Relaxed crystal structures

Rh2WO6 (P42/mnm), relaxed in HSEsol:
{"group": "P4_2/mnm", "cell": {"a": 4.571, "c": 8.983}, "sites": [["W", "2a", 0, 0, 0], ["Rh", "4e", 0, 0, 0.3321], ["O", "4f", 0.3002, 0.3002, 0], ["O", "8j", 0.3044, 0.3044, 0.3436]]}

PdWO4 (Cmmm), relaxed in r2SCANh:
{"group": "Cmmm", "cell": {"a": 8.456, "b": 6.49, "c": 2.954}, "sites": [["W", "2a", 0, 0, 0], ["Pd", "2c", 0.5, 0, 0.5], ["O", "4h", 0.1464, 0, 0.5], ["O", "4i", 0, 0.2927, 0]]}

PdWO4 (Cmcm), no spin, relaxed in r2SCANh:
{"group": "Cmcm", "cell": {"a": 6.413, "b": 8.663, "c": 6.005}, "sites": [["W", "4c", 0, 0.0311, 0.25], ["Pd", "4b", 0, 0.5, 0], ["O", "8f", 0, 0.1452, 0.0022], ["O", "8g", 0.2931, -0.0005, 0.25]]}

GaIrWO6 (P42nm), relaxed in r2SCANh:
{"group": "P4_2nm", "cell": {"a": 4.632, "c": 8.826}, "sites": [["W", "2a", 0, 0, 0.005], ["Ir", "2a", 0, 0, 0.3275], ["Ga", "2a", 0, 0, 0.6642], ["O", "4c", 0.298, 0.298, 0.0005], ["O", "4c", 0.3106, 0.3106, 0.3366], ["O", "4c", 0.2916, 0.2916, 0.653]]}

GaRhWO6 (P42nm), relaxed in r2SCANh:
{"group": "P4_2nm", "cell": {"a": 4.596, "c": 8.935}, "sites": [["W", "2a", 0, 0, 0.005], ["Rh", "2a", 0, 0, 0.3361], ["Ga", "2a", 0, 0, 0.6676], ["O", "4c", 0.2991, 0.2991, 0.006], ["O", "4c", 0.31, 0.31, 0.3412], ["O", "4c", 0.2993, 0.2993, 0.658]]}

Rh3IrW2O12 (Cmm2), relaxed in r2SCANh:
{"group": "Cmm2", "cell": {"a": 6.514, "b": 6.522, "c": 9.098}, "sites": [["W", "2a", 0, 0, 0.006], ["Ir", "2a", 0, 0, 0.3388], ["Rh", "2a", 0, 0, 0.6762], ["W", "2b", 0, 0.5, 0.5081], ["Rh", "2b", 0, 0.5, 0.8401], ["Rh", "2b", 0, 0.5, 0.1748], ["O", "4d", 0.2993, 0, 0.0071], ["O", "4d", 0.3045, 0, 0.3523], ["O", "4d", 0.3055, 0, 0.664], ["O", "4e", 0, 0.1993, 0.5079], ["O", "4e", 0, 0.1958, 0.852], ["O", "4e", 0, 0.195, 0.1632]]}

CuTaWO6 (P-421m), relaxed in r2SCANh:
{"group": "P-42_1m", "cell": {"a": 4.658, "c": 9.711}, "sites": [["Ta", "2c", 0, 0.5, 0.0839], ["Cu", "2c", 0, 0.5, 0.4023], ["W", "2c", 0, 0.5, 0.7378], ["O", "4e", 0.3029, 0.8029, 0.0768], ["O", "4e", 0.281, 0.781, 0.7854], ["O", "4e", 0.2942, 0.7942, 0.3777]]}

Rh2WO6 (P-31m), relaxed in r2SCANh:
{"group": "P-31m", "cell": {"a": 5.014, "c": 4.266}, "sites": [["W", "1a", 0, 0, 0], ["Rh", "2d", "1/3", "2/3", 0.5], ["O", "6k", 0.3222, 0, 0.2467]]}

Rh2WO6 (Pbcn), relaxed in r2SCANh:
{"group": "Pbcn", "cell": {"a": 4.52, "b": 16.921, "c": 4.993}, "sites": [["Rh", "4c", 0, 0.044, 0.25], ["Rh", "4c", 0, 0.3831, 0.25], ["W", "4c", 0, 0.7039, 0.25], ["O", "8d", 0.2611, 0.1281, 0.4036], ["O", "8d", 0.2517, 0.4642, 0.4208], ["O", "8d", 0.2512, 0.7872, 0.438]]}

GeWO4 (Pnna), relaxed in r2SCANh:
{"group": "Pnna", "cell": {"a": 5.556, "b": 11.327, "c": 4.976}, "sites": [["Ge", "4c", 0.25, 0, 0.1703], ["W", "4d", 0.6653, 0.25, 0.25], ["O", "8e", 0.3733, 0.2028, 0.5003], ["O", "8e", 0.1019, 0.0996, 0.9027]]}

Rh2WO6 (P321), relaxed in r2SCANh:
{"group": "P321", "cell": {"a": 8.546, "c": 4.504}, "sites": [["W", "1a", 0, 0, 0], ["W", "2d", "1/3", "2/3", 0.508], ["Rh", "3e", 0.3457, 0, 0], ["Rh", "3f", 0.6779, 0, 0.5], ["O", "6g", 0.1019, 0.2138, 0.763], ["O", "6g", 0.4283, 0.5492, 0.751], ["O", "6g", 0.2371, 0.7837, 0.2702]]}

Rh2WO6 (Pnma), relaxed in r2SCANh:
{"group": "Pnma", "cell": {"a": 9.506, "b": 9.061, "c": 4.888}, "sites": [["W", "4c", 0.1385, 0.25, 1.075], ["Rh", "8d", 0.1367, 0.5816, 1.0608], ["O", "4c", 0.977, 0.25, 0.8025], ["O", "8d", 0.9785, 0.5878, 0.7868], ["O", "4c", 0.2562, 0.25, 0.3804], ["O", "8d", 0.2697, 0.6004, 0.3792]]}
